Relaxed structures from a DFT study of the Σ21 (4-21)[11-2] symmetric tilt grain boundary in CsCl-type RuAl

They can include metastable forms and reference structures, such as a clean host or a free molecule. Learned potentials proposed many of the starting structures, and made any amorphous part.

The cleaved cell (74 Al and 74 Ru atoms, net moment 4.3 μB), relaxed in r2SCAN:
148
Lattice="7.3069 0 0 0 11.1615 0 0 0 37.865" pbc="T T F"
Al 5.947 1.483 6.967
Al 2.286 7.068 6.967
Ru 3.527 0.711 7.349
Ru 7.17 6.295 7.341
Al 4.72 5.453 7.458
Al 1.069 11.032 7.458
Ru 2.326 4.77 7.752
Ru 5.978 10.348 7.764
Al 7.244 3.872 8.144
Al 3.588 9.447 8.143
Ru 4.789 3.139 8.333
Ru 1.13 8.723 8.339
Al 2.393 2.476 8.821
Al 6.044 8.053 8.829
Ru 0.029 1.563 9.023
Ru 3.674 7.146 9.025
Al 4.93 0.789 9.495
Al 1.26 6.365 9.475
Ru 2.45 0.016 9.629
Ru 6.098 5.594 9.633
Al 3.619 4.754 10.033
Al 7.276 10.338 10.049
Ru 1.169 3.979 10.396
Ru 4.823 9.563 10.399
Al 6.059 3.177 10.646
Al 2.402 8.765 10.657
Ru 3.651 2.383 11.04
Ru 7.3 7.961 11.045
Al 1.236 1.58 11.356
Al 4.876 7.168 11.355
Ru 6.102 0.808 11.693
Ru 2.429 6.381 11.656
Al 3.629 0.014 12.001
Al 7.295 5.59 12.016
Ru 4.876 4.77 12.282
Ru 1.218 10.358 12.307
Al 2.425 3.988 12.635
Al 6.086 9.557 12.637
Ru 7.305 3.187 12.951
Ru 3.643 8.78 12.964
Al 4.884 2.412 13.33
Al 1.242 7.968 13.326
Ru 2.45 1.617 13.652
Ru 6.089 7.179 13.654
Al 3.635 6.369 13.832
Al 0.026 0.816 13.937
Ru 4.898 0.016 14.244
Ru 1.236 5.576 14.303
Al 6.108 4.772 14.548
Al 2.473 10.373 14.591
Ru 3.634 4.019 14.929
Ru 0.017 9.589 14.924
Al 4.923 8.832 15.218
Al 1.241 3.225 15.267
Ru 6.179 2.414 15.629
Ru 2.596 7.898 15.654
Al 0.069 7.221 15.839
Al 3.712 1.605 15.869
Ru 1.213 0.863 16.249
Ru 4.82 6.417 16.176
Al 6.105 0.029 16.48
Al 2.42 5.532 16.655
Ru 7.293 4.856 16.921
Al 1.313 9.567 16.95
Ru 3.751 10.34 16.886
Al 4.86 3.94 16.974
Al 2.566 0.871 18.211
Ru 4.959 1.556 18.21
Al 0.012 2.51 18.207
Ru 2.485 3.373 18.222
Ru 5.954 6.681 18.21
Ru 1.122 7.182 18.207
Al 3.623 8.075 18.215
Ru 6.3 9.192 18.204
Al 4.873 3.933 19.443
Ru 0.001 4.853 19.486
Al 1.309 9.568 19.468
Ru 3.754 10.341 19.531
Al 2.432 5.54 19.763
Al 6.112 0.025 19.932
Ru 1.215 0.861 20.177
Ru 4.831 6.415 20.244
Al 3.719 1.607 20.549
Al 0.076 7.221 20.577
Ru 6.188 2.406 20.794
Ru 2.595 7.904 20.769
Al 1.252 3.226 21.14
Al 4.928 8.829 21.19
Ru 3.642 4.018 21.485
Ru 0.019 9.589 21.503
Al 2.478 10.374 21.822
Al 6.123 4.775 21.852
Ru 1.242 5.576 22.116
Ru 4.903 0.012 22.173
Al 0.017 0.816 22.506
Al 3.628 6.378 22.592
Ru 2.451 1.612 22.763
Ru 6.09 7.182 22.76
Al 4.897 2.401 23.091
Al 1.244 7.963 23.102
Ru 3.656 8.783 23.45
Ru 0.015 3.192 23.453
Al 2.441 3.982 23.775
Al 6.09 9.559 23.791
Ru 4.884 4.771 24.096
Ru 1.222 10.355 24.093
Al 3.642 0.004 24.418
Al 7.303 5.592 24.398
Ru 6.083 0.801 24.772
Ru 2.415 6.376 24.78
Al 1.232 1.587 25.062
Al 4.869 7.178 25.066
Ru 3.673 2.375 25.383
Ru 7.303 7.967 25.398
Al 6.093 3.19 25.725
Al 2.434 8.76 25.727
Ru 1.229 3.993 26.037
Ru 4.865 9.572 26.058
Al 3.67 4.773 26.332
Al 0 10.353 26.37
Ru 6.085 5.585 26.694
Ru 2.433 11.147 26.693
Al 1.186 6.378 27.046
Al 4.84 0.799 27.084
Ru 7.298 1.576 27.354
Ru 3.629 7.134 27.355
Al 2.438 2.371 27.61
Al 6.059 7.966 27.673
Ru 4.834 3.209 28.004
Ru 1.188 8.743 27.988
Al 7.29 3.961 28.223
Al 3.631 9.543 28.306
Ru 2.409 4.764 28.687
Ru 6.096 10.372 28.695
Al 1.201 11.126 28.944
Al 4.847 5.576 28.963
Ru 3.534 0.838 29.407
Ru 7.271 6.295 29.408
Al 6.045 1.603 29.56
Al 2.405 7.173 29.601
Ru 1.276 2.469 29.907
Ru 4.862 7.955 29.948
Al 7.285 8.696 30.193
Al 3.748 3.217 30.305
Ru 6.256 3.99 30.475
Ru 2.402 9.521 30.528
Al 4.749 10.288 30.739
Ru 1.33 4.723 30.898
